Relaxed crystal structures

SmLuO3 (Pnma), relaxed in r2SCAN:
{"group": "Pnma", "cell": {"a": 5.937, "b": 8.281, "c": 5.661}, "sites": [["Sm", "4c", 0.0577, 0.25, 0.4799], ["Lu", "4a", 0, 0, 0], ["O", "4c", 0.4365, 0.25, 0.6365], ["O", "8d", 0.1932, 0.5724, 0.69]]}

NaLuTi2O6 (Pmn21), relaxed in r2SCAN:
{"group": "Pmn2_1", "cell": {"a": 7.519, "b": 5.47, "c": 5.239}, "sites": [["Na", "2a", 0, 0.2131, 0], ["Lu", "2a", 0, 0.6755, 0.475], ["Ti", "4b", 0.2473, 0.2352, 0.4824], ["O", "2a", 0, 0.2781, 0.5759], ["O", "2a", 0, 0.7784, 0.883], ["O", "4b", 0.1938, 0.9407, 0.3086], ["O", "4b", 0.2062, 0.4626, 0.2136]]}

NaLuTi2O6 (Pmc21), relaxed in r2SCAN:
{"group": "Pmc2_1", "cell": {"a": 7.62, "b": 5.248, "c": 5.429}, "sites": [["Lu", "2a", 0, 0.2348, 0.07], ["Na", "2b", 0.5, 0.2463, 0.9786], ["Ti", "4c", 0.2583, 0.737, 0.0198], ["O", "2a", 0, 0.3535, 0.467], ["O", "2b", 0.5, 0.1841, 0.5272], ["O", "4c", 0.2752, 0.435, 0.1893], ["O", "4c", 0.1864, 0.0501, 0.7904]]}

LuGa(BO3)2 (R-3), relaxed in r2SCAN:
{"group": "R-3", "cell": {"a": 4.729, "c": 15.267}, "sites": [["Lu", "3a", 0, 0, 0], ["Ga", "3b", 0, 0, 0.5], ["B", "6c", 0, 0, 0.2407], ["O", "18f", 0.0256, 0.303, 0.2436]]}

LuInO3 (P63cm), relaxed in r2SCAN:
{"group": "P6_3cm", "cell": {"a": 6.202, "c": 12.189}, "sites": [["Lu", "2a", 0, 0, 0], ["Lu", "4b", "1/3", "2/3", 0.0359], ["In", "6c", 0.3333, 0, 0.2699], ["O", "2a", 0, 0, 0.3065], ["O", "4b", "1/3", "2/3", 0.2372], ["O", "6c", 0.3027, 0, 0.0972], ["O", "6c", 0.367, 0, 0.4402]]}

LuInO3 (Ibca), relaxed in r2SCAN:
{"group": "Ibca", "cell": {"a": 10.255, "b": 10.284, "c": 10.273}, "sites": [["In", "8b", 0.25, 0.25, 0.25], ["In", "8c", 0.4665, 0, 0.25], ["Lu", "8d", 0.25, 0.4678, 0], ["Lu", "8e", 0, 0.25, 0.466], ["O", "16f", 0.3913, 0.1528, 0.3788], ["O", "16f", 0.3816, 0.3931, 0.1536], ["O", "16f", 0.1549, 0.3782, 0.3896]]}

Ca2LuNbO6 (P21/c), relaxed in r2SCAN:
{"group": "P2_1/c", "cell": {"a": 5.552, "b": 5.766, "c": 9.719, "beta": 124.76}, "sites": [["Ca", "4e", 0.2623, 0.054, 0.7477], ["Lu", "2a", 0, 0, 0], ["Nb", "2d", 0.5, 0, 0.5], ["O", "4e", 0.1546, 0.0432, 0.2634], ["O", "4e", 0.2637, 0.6876, 0.0538], ["O", "4e", 0.3785, 0.213, 0.0617]]}
